Relaxed structures from a DFT study of SiBrI adsorbed on Si-terminated HfSi(210) (axes b < c < a)

They can include metastable forms and reference structures, such as a clean host or a free molecule. Learned potentials proposed many of the starting structures, and made any amorphous part.

A slab (BrHf24ISi25), relaxed in rev-vdW-DF2 with the first 20 atoms held:
51
Lattice="11.48 0 0 -4.7718 9.3161 0 0 0 22.5" pbc="T T F"
Si 0.788 1.233 6
Si 4.815 4.577 6
Si -1.598 5.891 6
Si 2.429 9.235 6
Hf 9.566 1.217 6.156
Hf 3.223 2.393 6.156
Hf 7.18 5.875 6.156
Hf 0.837 7.051 6.156
Hf 6.514 2.595 6.669
Hf 0.172 3.771 6.669
Hf 4.129 7.253 6.669
Hf -2.214 8.428 6.669
Si 4.923 0.411 6.825
Si 8.95 3.754 6.825
Si 2.537 5.069 6.825
Si 6.564 8.412 6.825
Si 2.329 3.303 8.543
Si 7.395 4.618 8.543
Si -0.057 7.961 8.543
Si 5.009 9.276 8.543
Hf 0.739 1.112 8.754
Hf 4.692 4.611 8.764
Hf -1.651 5.774 8.751
Hf 2.307 9.282 8.76
Hf 4.035 1.346 9.244
Hf 9.173 2.488 9.242
Hf 1.633 5.992 9.204
Hf 6.792 7.136 9.245
Si 0.068 3.764 9.339
Si -2.314 8.424 9.347
Si 6.454 2.528 9.409
Si 4.069 7.172 9.395
Hf 2.242 3.36 11.175
Hf 7.364 4.554 11.194
Hf -0.16 8.01 11.173
Si 2.526 7.964 11.238
Hf 4.985 9.2 11.199
Si -0.145 2.107 11.323
Si -2.529 6.75 11.335
Si 4.954 3.335 11.379
Hf 1.582 0.1 11.626
Hf -0.802 4.76 11.611
Hf 6.752 1.215 11.787
Hf 4.352 5.92 11.764
Si 9.05 2.598 12.019
Si 1.559 5.883 12.003
Si 6.693 7.201 12.04
Si 3.956 1.219 12.05
Si 4.18 8.774 13.62
Br 6.845 0.452 14.439
I 3.99 6.313 14.687

A slab (BrHf24ISi25), relaxed in rev-vdW-DF2 with the first 20 atoms held:
51
Lattice="11.48 0 0 -4.7718 9.3161 0 0 0 22.5" pbc="T T F"
Si 0.788 1.233 6
Si 4.815 4.577 6
Si -1.598 5.891 6
Si 2.429 9.235 6
Hf 9.566 1.217 6.156
Hf 3.223 2.393 6.156
Hf 7.18 5.875 6.156
Hf 0.837 7.051 6.156
Hf 6.514 2.595 6.669
Hf 0.172 3.771 6.669
Hf 4.129 7.253 6.669
Hf -2.214 8.428 6.669
Si 4.923 0.411 6.825
Si 8.95 3.754 6.825
Si 2.537 5.069 6.825
Si 6.564 8.412 6.825
Si 2.329 3.303 8.543
Si 7.395 4.618 8.543
Si -0.057 7.961 8.543
Si 5.009 9.276 8.543
Hf 4.69 4.605 8.744
Hf 2.303 9.267 8.746
Hf 0.737 1.113 8.772
Hf -1.636 5.766 8.767
Hf 4.026 1.344 9.235
Hf 9.191 2.483 9.247
Hf 1.642 5.991 9.238
Hf 6.785 7.141 9.213
Si 6.457 2.518 9.346
Si 4.065 7.172 9.344
Si 0.08 3.761 9.4
Si -2.315 8.429 9.393
Hf 2.26 3.32 11.191
Hf 7.381 4.508 11.181
Si -2.563 6.708 11.246
Hf -0.136 7.991 11.197
Hf 5.007 9.173 11.182
Si 4.97 3.32 11.332
Si 2.591 7.962 11.32
Si -0.127 2.065 11.384
Hf 6.751 1.23 11.614
Hf 4.359 5.882 11.61
Hf 1.614 0.067 11.777
Hf -0.807 4.759 11.779
Si 4.019 1.231 12.031
Si 9.046 2.49 12.043
Si 1.65 5.833 12.029
Si 6.651 7.144 12.001
Si -0.979 7.653 13.626
Br -2.973 8.854 14.486
I -1.456 5.22 14.635

A slab (BrHf24ISi25), relaxed in rev-vdW-DF2 with the first 20 atoms held:
51
Lattice="11.48 0 0 -4.7718 9.3161 0 0 0 22.5" pbc="T T F"
Si 0.788 1.233 6
Si 4.815 4.577 6
Si -1.598 5.891 6
Si 2.429 9.235 6
Hf 9.566 1.217 6.156
Hf 3.223 2.393 6.156
Hf 7.18 5.875 6.156
Hf 0.837 7.051 6.156
Hf 6.514 2.595 6.669
Hf 0.172 3.771 6.669
Hf 4.129 7.253 6.669
Hf -2.214 8.428 6.669
Si 4.923 0.411 6.825
Si 8.95 3.754 6.825
Si 2.537 5.069 6.825
Si 6.564 8.412 6.825
Si 2.329 3.303 8.543
Si 7.395 4.618 8.543
Si -0.057 7.961 8.543
Si 5.009 9.276 8.543
Hf 4.69 4.604 8.745
Hf 2.304 9.267 8.747
Hf 0.737 1.113 8.774
Hf -1.635 5.766 8.767
Hf 4.026 1.343 9.238
Hf 9.19 2.485 9.249
Hf 1.643 5.992 9.235
Hf 6.785 7.14 9.212
Si 6.456 2.517 9.347
Si 4.066 7.172 9.344
Si 0.08 3.762 9.402
Si -2.315 8.429 9.39
Hf 2.26 3.318 11.191
Hf 7.379 4.51 11.18
Si -2.566 6.712 11.241
Hf -0.133 7.987 11.194
Hf 5.006 9.176 11.182
Si 4.969 3.317 11.335
Si 2.594 7.963 11.319
Si -0.132 2.072 11.381
Hf 6.749 1.229 11.616
Hf 4.361 5.881 11.608
Hf 1.609 0.073 11.765
Hf -0.811 4.766 11.789
Si 4.016 1.224 12.039
Si 1.655 5.83 12.021
Si 6.652 7.146 12.001
Si 9.043 2.497 12.051
Si -0.943 7.573 13.619
Br -1.375 5.286 14.439
I -3.051 8.872 14.686

A slab (BrHf24ISi25), relaxed in rev-vdW-DF2 with the first 20 atoms held:
51
Lattice="11.48 0 0 -4.7718 9.3161 0 0 0 22.5" pbc="T T F"
Si 0.788 1.233 6
Si 4.815 4.577 6
Si -1.598 5.891 6
Si 2.429 9.235 6
Hf 9.566 1.217 6.156
Hf 3.223 2.393 6.156
Hf 7.18 5.875 6.156
Hf 0.837 7.051 6.156
Hf 6.514 2.595 6.669
Hf 0.172 3.771 6.669
Hf 4.129 7.253 6.669
Hf -2.214 8.428 6.669
Si 4.923 0.411 6.825
Si 8.95 3.754 6.825
Si 2.537 5.069 6.825
Si 6.564 8.412 6.825
Si 2.329 3.303 8.543
Si 7.395 4.618 8.543
Si -0.057 7.961 8.543
Si 5.009 9.276 8.543
Hf 4.69 4.61 8.75
Hf 0.741 1.104 8.765
Hf -1.639 5.761 8.754
Hf 2.297 9.271 8.758
Hf 4.026 1.352 9.231
Hf 9.181 2.486 9.248
Hf 6.798 7.145 9.243
Hf 1.635 5.996 9.255
Si 4.068 7.178 9.35
Si 6.457 2.522 9.365
Si 0.077 3.756 9.388
Si -2.303 8.418 9.353
Hf 2.262 3.288 11.172
Hf 7.39 4.522 11.183
Hf -0.147 8.018 11.204
Hf 5.002 9.176 11.187
Si 4.97 3.315 11.338
Si -2.525 6.722 11.29
Si 2.594 7.963 11.315
Si -0.144 2.069 11.356
Hf 1.603 0.092 11.637
Hf 6.747 1.224 11.642
Hf 4.422 5.904 11.614
Hf -0.785 4.736 11.78
Si 1.743 5.767 12.034
Si 3.994 1.217 12.055
Si 9.038 2.516 12.053
Si 6.7 7.2 12.068
Si 0.404 7.128 13.593
Br -0.895 5.202 14.476
I 1.961 7.553 15.518
